Relaxed structures: F-43m BP(110) on P63/mmc InGaO3(10-12)

3 cells of BP(110) on 1 of InGaO3(10-12), with [1-10] along [1-210]; the film is strained by +3.8% and −1.8% in the plane and +0.3% along its normal. The learned potential PET-MAD placed the film on the substrate, for up to three pairs of terminations. DFT then relaxed up to 6 Å on each side of the interface, with the rest of the substrate held and the rest of the film rigid, and the same atoms of each slab alone.

The interface (42 B, 14 Ga, 14 In, 42 O and 42 P atoms), relaxed in r2SCAN+rVV10:
154
Lattice="3.3215 0 0 0 13.3323 0 0 0 53.76" pbc="T T F"
O 1.643 6.358 6.871
O 1.664 2.352 7.157
O 3.318 10.963 7.643
Ga 0.003 2.117 7.817
In 3.307 5.934 7.915
In 1.659 12.188 8.296
O 3.321 0.28 8.47
Ga 0 9.484 8.763
O 3.319 7.758 9.338
O 1.665 5.364 9.435
O 0.001 3.117 9.457
O 1.662 10.02 9.52
Ga 1.662 3.62 10.257
O 1.662 12.451 10.445
In 0.001 0.505 10.738
In 1.659 7.049 10.707
O 1.663 1.823 11.147
Ga 1.661 10.677 11.299
O 1.66 4.423 12.035
O 0 6.609 12.029
O 1.661 8.874 11.993
O 0.001 11.049 12.092
O 0 0.339 12.924
Ga 0 4.827 12.902
In 1.661 1.701 13.335
In 0 8.367 13.335
O 0 3.063 13.746
Ga 0 11.907 13.767
O 0 5.655 14.632
O 0 10.143 14.611
O 1.661 12.321 14.632
O 1.661 7.832 14.653
O 1.661 1.58 15.518
Ga 1.661 6.069 15.497
In 0 2.942 15.93
In 1.661 9.608 15.93
O 1.661 4.305 16.341
Ga 1.661 13.148 16.362
O 0 0.23 17.227
O 1.661 6.896 17.227
O 0 9.074 17.248
O 1.661 11.385 17.206
O 0 2.821 18.113
Ga 0 7.31 18.092
In 1.661 4.184 18.525
In 0 10.85 18.525
O 0 5.546 18.936
Ga 0 1.057 18.957
O 3.313 8.162 19.787
O 0.001 12.629 19.76
O 1.662 1.433 19.878
O 1.661 10.335 19.858
O 1.664 4.035 20.703
Ga 1.649 8.543 20.651
In 1.662 12.158 21.046
In 0.001 5.417 21.102
O 1.662 6.792 21.487
Ga 1.669 2.312 21.627
O 0.005 11.553 22.341
O 1.67 0.475 22.434
O 1.612 9.189 22.432
O 0.01 2.716 22.5
O 3.318 5.438 23.202
Ga 3.237 9.933 23.248
In 1.648 6.899 23.677
In 0.006 13.237 23.724
Ga 0.015 3.687 24.209
O 0.017 8.495 24.52
O 1.756 10.889 24.462
O 1.686 2.47 24.64
B 0.03 0.497 25.915
B 0.04 9.117 25.88
P 1.708 10.228 25.94
P 1.69 1.555 25.979
B 0.031 4.765 25.993
P 1.691 5.832 25.984
B 1.698 11.469 27.439
P 0.035 12.574 27.433
P 0.04 8.043 27.523
B 1.693 2.613 27.583
P 0.032 3.688 27.583
B 1.698 6.967 27.56
B 0.035 0.328 29.094
P 1.696 1.428 29.126
B 0.037 9.235 29.086
P 1.697 10.34 29.078
B 0.036 4.789 29.18
P 1.697 5.876 29.169
B 1.697 2.551 30.736
P 0.036 3.649 30.747
B 1.697 7.021 30.739
P 0.036 8.122 30.719
B 1.697 11.446 30.709
P 0.036 12.545 30.712
B 0.036 0.34 32.332
P 1.697 1.438 32.332
B 0.036 4.784 32.332
P 1.697 5.882 32.332
B 0.036 9.228 32.332
P 1.697 10.326 32.332
B 1.696 2.562 33.937
P 0.036 3.66 33.937
B 1.696 7.006 33.937
P 0.036 8.104 33.937
B 1.696 11.45 33.937
P 0.036 12.548 33.937
B 0.036 0.34 35.542
P 1.697 1.438 35.542
B 0.036 4.784 35.542
P 1.697 5.882 35.542
B 0.036 9.228 35.542
P 1.697 10.326 35.542
B 1.696 2.562 37.147
P 0.036 3.66 37.147
B 1.696 7.006 37.147
P 0.036 8.104 37.147
B 1.696 11.45 37.147
P 0.036 12.548 37.147
B 0.036 0.34 38.752
P 1.697 1.438 38.752
B 0.036 4.784 38.752
P 1.697 5.882 38.752
B 0.036 9.228 38.752
P 1.697 10.326 38.752
B 1.696 2.562 40.357
P 0.036 3.66 40.357
B 1.696 7.006 40.357
P 0.036 8.104 40.357
B 1.696 11.45 40.357
P 0.036 12.548 40.357
B 0.036 0.34 41.962
P 1.697 1.438 41.962
B 0.036 4.784 41.962
P 1.697 5.882 41.962
B 0.036 9.228 41.962
P 1.697 10.326 41.962
B 1.698 2.567 43.558
P 0.037 3.665 43.57
B 1.698 7.011 43.558
P 0.037 8.109 43.57
B 1.698 11.455 43.558
P 0.037 12.553 43.57
B 0.039 0.337 45.194
P 1.699 1.413 45.172
B 0.039 4.781 45.194
P 1.699 5.857 45.172
B 0.039 9.225 45.194
P 1.699 10.301 45.172
B 1.698 2.796 46.461
B 1.698 7.24 46.461
B 1.698 11.684 46.461
P 0.037 3.71 46.914
P 0.037 8.154 46.914
P 0.037 12.598 46.914

The strained slab of F-43m BP(110) alone (42 B and 42 P atoms), relaxed in r2SCAN+rVV10:
84
Lattice="3.3215 0 0 0 13.3323 0 0 0 34.56" pbc="T T F"
P 1.696 1.506 6.701
P 1.697 5.95 6.701
P 1.696 10.394 6.7
B 0.036 0.588 7.168
B 0.036 5.032 7.168
B 0.035 9.476 7.167
B 1.697 2.562 8.435
P 0.036 3.637 8.448
B 1.697 7.006 8.435
P 0.036 8.082 8.447
B 1.696 11.45 8.435
P 0.036 12.526 8.448
P 1.696 1.439 10.047
P 1.697 5.884 10.047
P 1.696 10.327 10.046
B 0.035 0.343 10.067
B 0.036 4.788 10.066
B 0.035 9.231 10.066
B 1.696 2.558 11.661
P 0.035 3.657 11.663
B 1.696 7.002 11.661
P 0.035 8.101 11.663
B 1.696 11.445 11.66
P 0.035 12.544 11.664
B 0.034 0.338 13.266
P 1.695 1.437 13.266
B 0.034 4.782 13.266
P 1.695 5.881 13.266
B 0.034 9.227 13.266
P 1.695 10.325 13.266
B 1.695 2.56 14.871
P 0.034 3.659 14.871
B 1.695 7.005 14.871
P 0.034 8.103 14.871
B 1.695 11.449 14.871
P 0.034 12.547 14.871
B 0.034 0.338 16.476
P 1.695 1.437 16.476
B 0.034 4.782 16.476
P 1.695 5.881 16.476
B 0.034 9.227 16.476
P 1.695 10.325 16.476
B 1.695 2.56 18.081
P 0.034 3.659 18.081
B 1.695 7.005 18.081
P 0.034 8.103 18.081
B 1.695 11.449 18.081
P 0.034 12.547 18.081
B 0.034 0.338 19.686
P 1.695 1.437 19.686
B 0.034 4.782 19.686
P 1.695 5.881 19.686
B 0.034 9.227 19.686
P 1.695 10.325 19.686
B 1.695 2.56 21.291
P 0.034 3.659 21.291
B 1.695 7.005 21.291
P 0.034 8.103 21.291
B 1.695 11.449 21.291
P 0.034 12.547 21.291
B 0.034 0.338 22.896
P 1.695 1.437 22.896
B 0.034 4.782 22.896
P 1.695 5.881 22.896
B 0.034 9.227 22.896
P 1.695 10.325 22.896
B 1.697 2.565 24.492
P 0.035 3.663 24.504
B 1.697 7.009 24.492
P 0.035 8.107 24.504
B 1.697 11.453 24.492
P 0.035 12.551 24.504
B 0.037 0.336 26.128
P 1.697 1.412 26.107
B 0.037 4.78 26.128
P 1.697 5.856 26.107
B 0.037 9.224 26.128
P 1.697 10.3 26.107
B 1.696 2.794 27.395
B 1.696 7.238 27.395
B 1.696 11.682 27.395
P 0.035 3.709 27.848
P 0.035 8.153 27.848
P 0.035 12.597 27.848
